Relaxed point defects in Sr2GaTaO6 (I4/m)

Each is one defect in a periodic cell, named by the atoms that it adds and removes. Nearby atoms may have rearranged, and its site needn't be the most stable one. Unless it was free, the lattice is the bulk crystal's, which may come from another functional.

K in place of one Sr atom (Ga6KO36Sr11Ta6, charge -1), loosely relaxed in r2SCAN:
60
Lattice="-2.7807 -8.342 3.9634 -8.342 2.7807 3.9634 -8.342 -2.7807 -3.9634" pbc="T T T"
Sr -8.347 -5.565 -1.964
O -8.341 -2.853 -1.982
Sr -11.11 -2.769 -1.993
Sr -5.569 -2.768 -1.981
O -9.837 -7.057 -0.075
Ga -11.12 -11.116 0
Ta -8.356 -8.341 0.007
O -12.678 -6.786 -0.025
O -7.088 -6.811 -0.008
Ga -11.121 -5.567 0.007
Ga -5.562 -5.564 0.002
O -9.584 -4.315 0.009
O -12.351 -4.01 -0.004
O -6.804 -4.033 0.003
Ta -13.902 -2.781 -0.006
Ta -8.34 -2.765 -0.01
O -15.45 -1.551 -0.016
O -9.893 -1.544 0.013
O -4.318 -1.542 -0.004
O -12.671 -1.234 0.015
O -1.539 -1.246 -0.014
O -7.057 -1.284 0.059
O -13.958 -8.34 1.976
K -11.128 -8.336 1.982
O -8.28 -8.338 1.973
O -16.656 -5.581 1.976
Sr -13.9 -5.573 1.99
Sr -8.34 -5.568 1.979
O -5.571 -5.553 1.979
O -11.127 -5.513 1.985
O -13.91 -2.784 1.978
Sr -11.116 -2.79 1.986
O -8.362 -2.795 1.983
Sr -5.572 -2.789 1.968
O -2.787 -2.767 1.975
O -11.132 -0.016 1.983
Sr -8.342 0.001 1.968
O -5.538 0.007 1.98
O -4.063 -6.846 3.902
O -7.111 -4.334 3.944
O -6.788 -1.555 3.947
Ga -13.902 -8.338 3.954
Ga -8.347 -8.34 3.952
O -17.917 -7.11 3.953
O -12.413 -7.05 4.038
O -6.811 -7.1 3.958
O -15.152 -6.809 3.952
O -9.576 -6.797 3.982
Ta -11.125 -5.576 3.953
Ta -5.549 -5.569 3.97
O -12.656 -4.303 3.969
O -9.89 -4.013 3.98
Ga -8.339 -2.792 3.962
O -12.361 -1.545 3.964
O -9.57 -1.239 3.966
Ta -11.121 0 3.961
Sr -13.9 -5.557 5.937
O -11.096 -5.552 5.944
Sr -8.338 -5.554 5.936
Sr -11.123 -2.792 5.951

K in place of one Sr atom (Ga6KO36Sr11Ta6, charge +1), loosely relaxed in r2SCAN:
60
Lattice="-2.7807 -8.342 3.9634 -8.342 2.7807 3.9634 -8.342 -2.7807 -3.9634" pbc="T T T"
Sr -8.389 -5.448 -2.013
O -8.295 -2.84 -1.98
Sr -11.085 -2.758 -1.927
O -9.73 -6.981 -0.167
O -4.295 -1.428 -0.197
O -12.6 -6.848 0.012
Ga -11.097 -5.551 0.002
Ga -5.536 -5.554 0.043
O -9.635 -4.234 -0.02
Ta -2.789 -2.759 -0.013
Ta -8.325 -2.721 -0.021
O -15.391 -1.487 -0.018
O -9.842 -1.474 -0.02
O -1.484 -1.288 0
Ga -0.039 -0.023 0.03
O -12.406 -4.068 0.106
O -6.862 -4.086 0.068
Ta -13.899 -2.792 0.052
O -12.622 -1.282 0.109
O -6.987 -1.286 0.107
Ga -5.545 0.005 0.173
O -7.029 -6.851 0.306
O -9.121 -9.201 1.335
Sr -13.769 -5.596 1.92
O -16.544 -5.546 1.93
O -14.048 -8.372 1.969
K -11.291 -8.261 2.032
O -11.06 -5.509 2.002
O -5.436 -5.497 1.985
Sr -2.814 -5.528 1.954
Sr -8.353 -5.402 2.005
O -14.035 -2.861 2.035
Sr -11.072 -2.779 1.977
Sr -5.565 -2.789 2.003
O -8.411 -2.745 1.974
O -2.889 -2.682 1.962
O -11.061 -0.021 1.988
Sr -8.356 -0.002 1.988
O -5.406 0.04 2.039
Sr -13.849 -0.196 2.075
O -6.905 -7.058 3.749
Ta -16.56 -5.433 3.796
O -4.115 -6.908 3.948
Ta -5.547 -5.571 3.948
O -7.034 -4.255 3.899
Ga -8.326 -2.756 3.916
O -12.419 -1.472 3.919
O -6.841 -1.487 3.887
Ga -13.9 -8.323 3.974
O -17.929 -7.041 4.004
O -9.575 -6.865 3.962
O -15.152 -6.78 3.973
Ta -11.08 -5.553 3.963
O -12.579 -4.25 3.964
O -9.794 -4.043 3.993
O -12.43 -6.975 4.071
O -9.635 -1.262 4.052
Sr -13.776 -5.559 5.947
Sr -8.295 -5.586 5.931
O -11 -5.473 5.988
